Relaxed structures: Fm-3m TbN(100) on Pnna GeAsSe(001)

4 cells of TbN(100) on 1 of GeAsSe(001), with [001] along [100]; the film is strained by +3.6% and +3.6% in the plane and −1.5% along its normal. The learned potential PET-MAD placed the film on the substrate, for up to three pairs of terminations. DFT then relaxed up to 6 Å on each side of the interface, with the rest of the substrate held and the rest of the film rigid, and the same atoms of each slab alone.

The interface (16 As, 16 Ge, 36 N, 16 Se and 36 Tb atoms), relaxed in r2SCAN+rVV10:
120
Lattice="5.0911 0 0 0 10.1889 0 0 0 57.6" pbc="T T F"
Se 4.739 1.583 7.155
Se 2.9 8.609 7.153
As 2.148 4.232 7.431
As 0.402 5.965 7.429
Ge 3.823 0 8.637
Ge 1.03 2.556 8.829
Ge 1.521 7.64 8.831
Ge 3.821 5.096 9.033
As 2.145 0.879 10.229
As 0.406 9.315 10.235
Se 4.718 3.491 10.509
Se 2.925 6.698 10.508
Se 2.181 3.502 13.132
Se 0.365 6.687 13.132
As 4.691 0.873 13.367
As 2.945 9.316 13.367
Ge 1.273 5.094 14.618
Ge 3.595 2.547 14.793
Ge 4.041 7.642 14.793
Ge 1.273 0 14.969
As 4.691 4.222 16.22
As 2.945 5.967 16.22
Se 2.181 1.592 16.455
Se 0.365 8.597 16.455
Se 4.726 1.592 19.053
Se 2.91 8.597 19.053
As 2.146 4.222 19.288
As 0.4 5.967 19.288
Ge 3.818 0 20.539
Ge 1.05 2.547 20.715
Ge 1.496 7.642 20.715
Ge 3.818 5.094 20.89
As 2.146 0.873 22.141
As 0.4 9.316 22.141
Se 4.726 3.502 22.376
Se 2.91 6.687 22.376
Se 2.216 3.535 24.988
Se 0.323 6.659 24.984
As 4.685 0.875 25.256
As 2.949 9.328 25.255
Ge 1.271 5.099 26.482
Ge 3.593 2.566 26.672
Ge 4.042 7.635 26.667
Ge 1.272 0.008 26.84
As 4.689 4.245 28.091
As 2.943 5.959 28.087
Se 2.015 1.74 28.284
Se 0.529 8.461 28.279
Tb 5.085 3.747 31.235
Tb 2.502 6.337 31.237
Tb 2.555 1.198 31.255
N 5.047 1.267 31.315
N 2.516 3.817 31.292
N 5.086 6.378 31.294
N 2.553 8.917 31.316
Tb 5.037 8.884 31.256
N 2.521 1.243 33.598
Tb 5.079 1.234 33.615
Tb 2.529 3.782 33.599
N 5.069 3.791 33.581
N 2.525 6.333 33.583
Tb 5.062 6.324 33.599
Tb 2.514 8.872 33.615
N 5.072 8.883 33.599
Tb 2.524 1.238 36.031
N 5.069 1.238 36.031
N 2.524 3.786 36.031
Tb 5.069 3.786 36.031
Tb 2.524 6.333 36.031
N 5.069 6.333 36.031
N 2.524 8.88 36.031
Tb 5.069 8.88 36.031
N 2.524 1.238 38.453
Tb 5.069 1.238 38.453
Tb 2.524 3.786 38.453
N 5.069 3.786 38.453
N 2.524 6.333 38.453
Tb 5.069 6.333 38.453
Tb 2.524 8.88 38.453
N 5.069 8.88 38.453
Tb 2.524 1.238 40.874
N 5.069 1.238 40.874
N 2.524 3.786 40.874
Tb 5.069 3.786 40.874
Tb 2.524 6.333 40.874
N 5.069 6.333 40.874
N 2.524 8.88 40.874
Tb 5.069 8.88 40.874
N 2.524 1.238 43.296
Tb 5.069 1.238 43.296
Tb 2.524 3.786 43.296
N 5.069 3.786 43.296
N 2.524 6.333 43.296
Tb 5.069 6.333 43.296
Tb 2.524 8.88 43.296
N 5.069 8.88 43.296
Tb 2.524 1.238 45.718
N 5.069 1.238 45.718
N 2.524 3.786 45.718
Tb 5.069 3.786 45.718
Tb 2.524 6.333 45.718
N 5.069 6.333 45.718
N 2.524 8.88 45.718
Tb 5.069 8.88 45.718
N 2.52 1.238 48.144
Tb 5.073 1.237 48.129
Tb 2.527 3.784 48.129
N 5.065 3.786 48.144
N 2.52 6.333 48.144
Tb 5.073 6.331 48.129
Tb 2.527 8.878 48.129
N 5.065 8.88 48.144
Tb 2.525 1.233 50.448
N 5.062 1.236 50.425
N 2.517 3.783 50.425
Tb 5.071 3.78 50.448
Tb 2.525 6.328 50.448
N 5.062 6.33 50.425
N 2.517 8.878 50.425
Tb 5.071 8.875 50.448

The strained slab of Fm-3m TbN(100) alone (36 N and 36 Tb atoms), relaxed in r2SCAN+rVV10:
72
Lattice="5.0911 0 0 0 10.1889 0 0 0 33.6" pbc="T T F"
Tb 2.531 1.235 7.188
N 5.05 1.257 7.229
N 2.504 3.808 7.229
Tb 5.077 3.785 7.188
Tb 2.532 6.33 7.188
N 5.049 6.351 7.229
N 2.505 8.902 7.229
Tb 5.077 8.879 7.188
N 2.523 1.245 9.504
Tb 5.072 1.24 9.53
Tb 2.526 3.787 9.53
N 5.069 3.792 9.504
N 2.525 6.34 9.504
Tb 5.07 6.335 9.53
Tb 2.525 8.882 9.53
N 5.069 8.887 9.504
Tb 2.524 1.244 11.957
N 5.069 1.244 11.957
N 2.524 3.791 11.957
Tb 5.069 3.791 11.957
Tb 2.524 6.338 11.957
N 5.069 6.338 11.957
N 2.524 8.886 11.957
Tb 5.069 8.886 11.957
N 2.524 1.244 14.378
Tb 5.069 1.244 14.378
Tb 2.524 3.791 14.378
N 5.069 3.791 14.378
N 2.524 6.338 14.378
Tb 5.069 6.338 14.378
Tb 2.524 8.886 14.378
N 5.069 8.886 14.378
Tb 2.524 1.244 16.8
N 5.069 1.244 16.8
N 2.524 3.791 16.8
Tb 5.069 3.791 16.8
Tb 2.524 6.338 16.8
N 5.069 6.338 16.8
N 2.524 8.886 16.8
Tb 5.069 8.886 16.8
N 2.524 1.244 19.221
Tb 5.069 1.244 19.221
Tb 2.524 3.791 19.221
N 5.069 3.791 19.221
N 2.524 6.338 19.221
Tb 5.069 6.338 19.221
Tb 2.524 8.886 19.221
N 5.069 8.886 19.221
Tb 2.524 1.244 21.643
N 5.069 1.244 21.643
N 2.524 3.791 21.643
Tb 5.069 3.791 21.643
Tb 2.524 6.338 21.643
N 5.069 6.338 21.643
N 2.524 8.886 21.643
Tb 5.069 8.886 21.643
N 2.52 1.244 24.07
Tb 5.073 1.242 24.054
Tb 2.527 3.789 24.054
N 5.065 3.791 24.07
N 2.52 6.338 24.07
Tb 5.073 6.337 24.054
Tb 2.527 8.884 24.054
N 5.065 8.886 24.07
Tb 2.525 1.239 26.373
N 5.062 1.242 26.351
N 2.517 3.789 26.351
Tb 5.071 3.786 26.373
Tb 2.525 6.333 26.373
N 5.062 6.336 26.351
N 2.517 8.883 26.351
Tb 5.071 8.88 26.373
